Relaxed structures: Pnma CoB(110) on P-6m2 WC(10-11)

2 cells of CoB(110) on 4 of WC(10-11), with [1-10] along [1-210]; the film is strained by −2.2% and −2.4% in the plane and +1.9% along its normal. The learned potential PET-MAD placed the film on the substrate, for up to three pairs of terminations. DFT then relaxed up to 6 Å on each side of the interface, with the rest of the substrate held and the rest of the film rigid, and the same atoms of each slab alone.

The interface (32 B, 28 C, 32 Co and 28 W atoms), relaxed in r2SCAN+rVV10:
120
Lattice="-5.8098 0 0 0 -7.5774 0 0 0 38.4" pbc="T T F"
C -2.908 -4.632 7.692
C -0.003 -4.632 7.692
C -4.36 -0.844 7.692
C -1.455 -0.844 7.692
W -4.355 -6.181 7.978
W -1.45 -6.181 7.978
W -5.808 -2.392 7.978
W -2.903 -2.392 7.978
C -2.905 -6.72 9.534
C -0.001 -6.72 9.534
C -4.358 -2.931 9.534
C -1.453 -2.931 9.534
W -2.906 -4.554 9.827
W -0.001 -4.554 9.827
W -4.358 -0.765 9.827
W -1.453 -0.765 9.827
C -4.359 -5.065 11.43
C -1.454 -5.065 11.43
C -2.906 -1.276 11.43
C -0.001 -1.276 11.43
W -2.905 -6.676 11.734
W 0 -6.676 11.734
W -4.357 -2.887 11.734
W -1.452 -2.887 11.734
C -4.357 -7.184 13.313
C -1.453 -7.184 13.313
C -2.905 -3.395 13.313
C 0 -3.395 13.313
W -4.357 -5.011 13.626
W -1.453 -5.011 13.626
W -2.905 -1.223 13.626
W 0 -1.223 13.626
C -5.804 -5.518 15.198
C -2.903 -5.518 15.204
C -4.354 -1.729 15.198
C -1.454 -1.726 15.192
W -4.35 -7.13 15.505
W -1.45 -7.127 15.505
W -5.803 -3.347 15.502
W -2.906 -3.35 15.497
C -1.453 -3.864 17.041
C -4.353 -3.85 17.089
C -2.898 -0.055 17.101
C -5.791 -0.043 17.064
W -5.779 -5.464 17.402
W -2.901 -5.475 17.416
W -4.347 -1.679 17.391
W -1.468 -1.674 17.367
C -2.922 -2.158 18.88
C -0.043 -2.211 18.917
C -1.394 -5.979 18.961
C -4.292 -5.943 19.045
W -1.49 -3.798 19.17
W -0.022 -0.042 19.204
W -4.287 -3.739 19.32
W -2.877 -0.023 19.355
B -4.402 -5.955 20.707
Co -0.816 -5.876 20.836
Co -0.571 -2.141 20.824
B -1.298 -0.283 21.145
B -1.298 -4.042 21.32
B -4.477 -2.156 21.309
Co -5.043 -0.21 21.609
Co -5.084 -4.115 21.657
Co -2.852 -6.897 21.97
Co -2.871 -3.12 21.993
B -3.472 -5.061 22.273
B -3.442 -1.205 22.365
B -0.849 -6.892 22.617
B -0.848 -3.096 22.688
Co -1.49 -5.01 23.032
Co -1.481 -1.215 22.98
Co -4.972 -5.969 23.38
Co -4.982 -2.174 23.367
B -5.607 -4.083 23.799
B -5.605 -0.276 23.765
B -3.012 -5.965 23.917
B -2.988 -2.183 23.919
Co -3.617 -4.072 24.309
Co -3.609 -0.286 24.293
Co -1.334 -6.902 24.703
Co -1.329 -3.106 24.719
B -1.955 -5.004 25.104
B -1.949 -1.211 25.097
B -5.127 -6.903 25.261
B -5.125 -3.113 25.279
Co -5.756 -5.021 25.657
Co -5.756 -1.232 25.657
Co -3.448 -5.955 26.043
Co -3.448 -2.167 26.043
B -4.084 -4.066 26.414
B -4.084 -0.277 26.414
B -1.461 -5.959 26.6
B -1.461 -2.171 26.6
Co -2.091 -4.066 26.987
Co -2.091 -0.277 26.987
Co -5.61 -6.905 27.355
Co -5.61 -3.116 27.355
B -0.413 -5.01 27.771
B -0.413 -1.221 27.771
B -3.635 -6.916 27.924
B -3.635 -3.127 27.924
Co -4.264 -5.018 28.269
Co -4.264 -1.229 28.269
Co -1.916 -5.99 28.677
Co -1.916 -2.202 28.677
B -2.545 -4.096 29.042
B -2.545 -0.307 29.042
B -5.807 -5.964 29.402
B -5.807 -2.175 29.402
Co -0.567 -4.081 29.651
Co -0.567 -0.292 29.651
Co -4.13 -6.902 29.933
Co -4.13 -3.113 29.933
B -4.691 -4.986 30.363
B -4.691 -1.197 30.363
B -2.185 -6.933 30.528
B -2.185 -3.144 30.528
Co -2.773 -5.037 30.74
Co -2.773 -1.248 30.74

The strained slab of Pnma CoB(110) alone (32 B and 32 Co atoms), relaxed in r2SCAN+rVV10:
64
Lattice="-5.8098 0 0 0 -7.5774 0 0 0 23.04" pbc="T T F"
Co -0.621 -5.987 6.577
Co -0.621 -2.198 6.577
B -1.205 -4.098 6.819
B -1.205 -0.31 6.819
B -4.511 -6.04 6.988
B -4.511 -2.251 6.988
Co -5.066 -4.122 7.415
Co -5.066 -0.333 7.415
Co -2.818 -6.948 7.695
Co -2.818 -3.16 7.695
B -3.378 -5.073 7.937
B -3.378 -1.285 7.937
B -0.825 -6.925 8.303
B -0.825 -3.136 8.303
Co -1.443 -5.043 8.669
Co -1.443 -1.255 8.669
Co -4.912 -6.027 9.076
Co -4.912 -2.239 9.076
B -5.543 -4.13 9.439
B -5.543 -0.341 9.439
B -2.939 -6.033 9.582
B -2.939 -2.244 9.582
Co -3.561 -4.139 9.987
Co -3.561 -0.35 9.987
Co -1.269 -6.963 10.371
Co -1.269 -3.175 10.371
B -1.892 -5.067 10.761
B -1.892 -1.279 10.761
B -5.078 -6.968 10.949
B -5.078 -3.179 10.949
Co -5.702 -5.083 11.328
Co -5.702 -1.294 11.328
Co -3.393 -6.017 11.714
Co -3.393 -2.229 11.714
B -4.029 -4.128 12.085
B -4.029 -0.339 12.085
B -1.406 -6.021 12.271
B -1.406 -2.232 12.271
Co -2.037 -4.128 12.658
Co -2.037 -0.339 12.658
Co -5.556 -6.967 13.026
Co -5.556 -3.178 13.026
B -0.359 -5.072 13.442
B -0.359 -1.283 13.442
B -3.58 -6.978 13.595
B -3.58 -3.189 13.595
Co -4.21 -5.08 13.94
Co -4.21 -1.291 13.94
Co -1.862 -6.052 14.348
Co -1.862 -2.264 14.348
B -2.49 -4.158 14.714
B -2.49 -0.369 14.714
B -5.752 -6.026 15.074
B -5.752 -2.237 15.074
Co -0.513 -4.143 15.322
Co -0.513 -0.354 15.322
Co -4.076 -6.964 15.604
Co -4.076 -3.175 15.604
B -4.636 -5.048 16.034
B -4.636 -1.259 16.034
B -2.13 -6.995 16.2
B -2.13 -3.206 16.2
Co -2.718 -5.099 16.411
Co -2.718 -1.31 16.411

The interface (32 B, 28 C, 32 Co and 28 W atoms), relaxed in r2SCAN+rVV10:
120
Lattice="-5.8098 0 0 0 -7.5774 0 0 0 38.4" pbc="T T F"
C -2.908 -4.632 7.658
C -0.003 -4.632 7.658
C -4.36 -0.844 7.658
C -1.455 -0.844 7.658
W -4.355 -6.181 7.944
W -1.45 -6.181 7.944
W -5.808 -2.392 7.944
W -2.903 -2.392 7.944
C -2.905 -6.72 9.501
C -0.001 -6.72 9.501
C -4.358 -2.931 9.501
C -1.453 -2.931 9.501
W -2.906 -4.554 9.793
W -0.001 -4.554 9.793
W -4.358 -0.765 9.793
W -1.453 -0.765 9.793
C -4.359 -5.065 11.396
C -1.454 -5.065 11.396
C -2.906 -1.276 11.396
C -0.001 -1.276 11.396
W -2.905 -6.676 11.7
W 0 -6.676 11.7
W -4.357 -2.887 11.7
W -1.452 -2.887 11.7
C -4.357 -7.184 13.279
C -1.453 -7.184 13.279
C -2.905 -3.395 13.279
C 0 -3.395 13.279
W -4.357 -5.011 13.593
W -1.453 -5.011 13.593
W -2.905 -1.223 13.593
W 0 -1.223 13.593
C -2.909 -5.519 15.166
C -0.002 -5.518 15.159
C -4.358 -1.727 15.163
C -1.453 -1.73 15.166
W -4.36 -7.132 15.469
W -1.457 -7.133 15.47
W -2.905 -3.344 15.47
W -0.002 -3.341 15.468
C -1.454 -3.856 17.045
C -0.012 -0.055 17.04
C -4.354 -3.839 17.051
C -2.909 -0.067 17.057
W -0.006 -5.461 17.339
W -2.935 -5.465 17.366
W -4.353 -1.674 17.352
W -1.444 -1.684 17.373
C -1.522 -6.027 18.897
C -2.847 -2.219 18.927
C -4.43 -5.932 18.959
C -5.772 -2.139 18.962
W -5.808 -7.531 19.195
W -1.438 -3.884 19.205
W -4.372 -3.738 19.201
W -2.927 -0.049 19.2
B -1.444 -0.605 20.736
B -2.936 -4.357 20.809
Co -1.785 -6.124 20.89
Co -5.147 -5.431 20.88
Co -2.271 -2.352 20.947
Co -5.611 -1.739 21.014
B -0.319 -3.665 21.417
B -0.262 -7.258 21.599
B -3.498 -5.482 21.905
B -3.737 -1.572 21.877
Co -4.188 -7.308 22.152
Co -4.219 -3.475 22.151
Co -1.875 -4.35 22.578
Co -1.903 -0.605 22.62
B -2.479 -6.316 23.008
B -5.706 -4.441 23.049
B -2.539 -2.502 22.992
B -5.697 -0.653 23.117
Co -0.495 -6.304 23.466
Co -0.504 -2.53 23.471
Co -4.048 -5.362 23.898
Co -4.061 -1.563 23.923
B -4.665 -7.246 24.292
B -4.675 -3.47 24.271
B -2.025 -5.351 24.463
B -2.027 -1.578 24.476
Co -2.662 -3.463 24.841
Co -2.65 -7.252 24.853
Co -0.366 -4.423 25.212
Co -0.37 -0.631 25.226
B -0.983 -6.313 25.625
B -0.983 -2.525 25.625
B -4.175 -4.416 25.801
B -4.175 -0.627 25.801
Co -4.807 -6.307 26.182
Co -4.807 -2.519 26.182
Co -2.5 -5.363 26.543
Co -2.5 -1.575 26.543
B -3.117 -7.26 26.942
B -3.117 -3.471 26.942
B -0.531 -5.36 27.142
B -0.531 -1.571 27.142
Co -1.152 -7.256 27.509
Co -1.152 -3.468 27.509
Co -4.643 -4.425 27.844
Co -4.643 -0.636 27.844
B -5.279 -6.3 28.26
B -5.279 -2.511 28.26
B -2.661 -4.421 28.493
B -2.661 -0.632 28.493
Co -3.282 -6.319 28.799
Co -3.282 -2.53 28.799
Co -1.01 -5.35 29.204
Co -1.01 -1.561 29.204
B -1.602 -7.235 29.666
B -1.602 -3.446 29.666
B -4.913 -5.326 29.873
B -4.913 -1.537 29.873
Co -5.443 -7.219 30.006
Co -5.443 -3.43 30.006
Co -3.236 -4.425 30.431
Co -3.236 -0.636 30.431
B -3.797 -6.357 30.77
B -3.797 -2.568 30.77

The strained slab of Pnma CoB(110) alone (32 B and 32 Co atoms), relaxed in r2SCAN+rVV10:
64
Lattice="-5.8098 0 0 0 -7.5774 0 0 0 24" pbc="T T F"
B -1.442 -4.455 6.899
B -1.442 -0.666 6.899
Co -2.033 -6.322 7.206
Co -2.033 -2.534 7.205
Co -5.63 -5.332 7.655
Co -5.63 -1.543 7.655
B -0.343 -7.223 7.815
B -0.344 -3.434 7.815
B -3.651 -5.372 8.075
B -3.651 -1.584 8.075
Co -4.233 -7.272 8.493
Co -4.233 -3.483 8.493
Co -1.934 -4.457 8.844
Co -1.934 -0.668 8.844
B -2.559 -6.344 9.197
B -2.559 -2.555 9.197
B -5.759 -4.432 9.437
B -5.759 -0.643 9.437
Co -0.585 -6.348 9.828
Co -0.585 -2.56 9.829
Co -4.073 -5.374 10.176
Co -4.073 -1.586 10.176
B -4.698 -7.267 10.573
B -4.698 -3.478 10.573
B -2.092 -5.378 10.756
B -2.092 -1.589 10.756
Co -2.71 -7.265 11.128
Co -2.71 -3.477 11.128
Co -0.413 -4.44 11.521
Co -0.413 -0.651 11.521
B -1.03 -6.332 11.916
B -1.03 -2.543 11.916
B -4.222 -4.434 12.091
B -4.222 -0.645 12.091
Co -4.854 -6.326 12.472
Co -4.854 -2.537 12.472
Co -2.547 -5.382 12.833
Co -2.547 -1.593 12.833
B -3.164 -7.279 13.232
B -3.164 -3.49 13.232
B -0.578 -5.378 13.432
B -0.578 -1.59 13.432
Co -1.199 -7.275 13.799
Co -1.199 -3.486 13.799
Co -4.69 -4.443 14.134
Co -4.69 -0.654 14.134
B -5.326 -6.318 14.55
B -5.326 -2.53 14.55
B -2.708 -4.439 14.783
B -2.708 -0.651 14.783
Co -3.329 -6.338 15.089
Co -3.329 -2.549 15.089
Co -1.057 -5.369 15.494
Co -1.057 -1.58 15.494
B -1.649 -7.253 15.956
B -1.649 -3.465 15.956
B -4.96 -5.345 16.163
B -4.96 -1.556 16.163
Co -5.49 -7.237 16.296
Co -5.49 -3.449 16.296
Co -3.283 -4.443 16.721
Co -3.283 -0.654 16.721
B -3.844 -6.376 17.06
B -3.844 -2.587 17.06
